Relaxed point defects in InSb3Se6 (P21/m)

Each is one defect in a periodic cell, named by the atoms that it adds and removes. Nearby atoms may have rearranged, and its site needn't be the most stable one. Unless it was free, the lattice is the bulk crystal's, which may come from another functional.

One Se vacancy (In6Sb18Se35), relaxed in HSE06+D3(BJ):
59
Lattice="-9.8981 -3.9594 -0.0915 -9.8981 -15.8378 -0.0915 0.0673 -3.9594 13.4028" pbc="T T T"
Se -18.204 -18.75 0.261
Se -8.273 -10.842 0.306
Se -8.301 -6.992 0.355
Sb -13.333 -14.82 0.482
Sb -13.302 -10.88 0.521
Sb -3.333 -2.969 0.653
Se -14.725 -16.792 1.621
Se -14.842 -12.921 1.581
Sb -9.915 -4.962 1.58
Se -4.889 -4.957 1.688
Sb -10.205 -12.843 1.835
Sb -10.222 -8.91 1.873
Se -11.782 -14.841 2.613
Se -11.827 -10.902 2.823
Se -1.814 -2.954 2.865
Se -16.709 -18.811 3.752
Se -6.832 -10.89 3.876
Se -6.82 -6.937 3.854
Sb -15.136 -16.83 4.682
Sb -5.248 -8.912 4.782
Sb -5.235 -4.955 4.77
Se -9.9 -16.816 4.994
Se -9.87 -12.888 4.998
Se -9.898 -8.906 5.022
In -8.408 -14.872 6.068
In -8.414 -10.883 6.075
In -8.43 -6.916 6.054
Se -13.217 -14.874 6.217
Se -13.283 -18.814 6.259
Se -3.318 -6.912 6.315
Se -16.482 -16.842 6.957
Se -6.588 -4.947 7.039
Se -6.594 -8.903 7.051
In -11.4 -16.824 7.206
In -11.421 -12.869 7.164
In -11.404 -8.922 7.235
Se -9.95 -14.845 8.267
Se -9.934 -10.909 8.263
Se -9.934 -6.923 8.264
Sb -14.612 -18.806 8.495
Sb -14.566 -14.85 8.514
Sb -4.665 -6.933 8.62
Se -13.017 -16.86 9.434
Se -12.965 -12.868 9.381
Se -3.116 -4.92 9.537
Se -17.764 -20.747 10.318
Se -7.872 -12.885 10.375
Se -7.932 -8.905 10.398
Sb -19.38 -22.746 11.343
Sb -9.487 -14.839 11.356
Sb -9.467 -10.921 11.422
Se -4.925 -10.885 11.621
Se -4.926 -6.886 11.621
Sb -16.207 -20.557 12.507
Sb -6.296 -13.158 12.561
Sb -6.389 -8.901 12.625
Se -11.263 -16.782 12.862
Se -11.308 -12.897 12.892
Se -1.369 -4.971 12.898
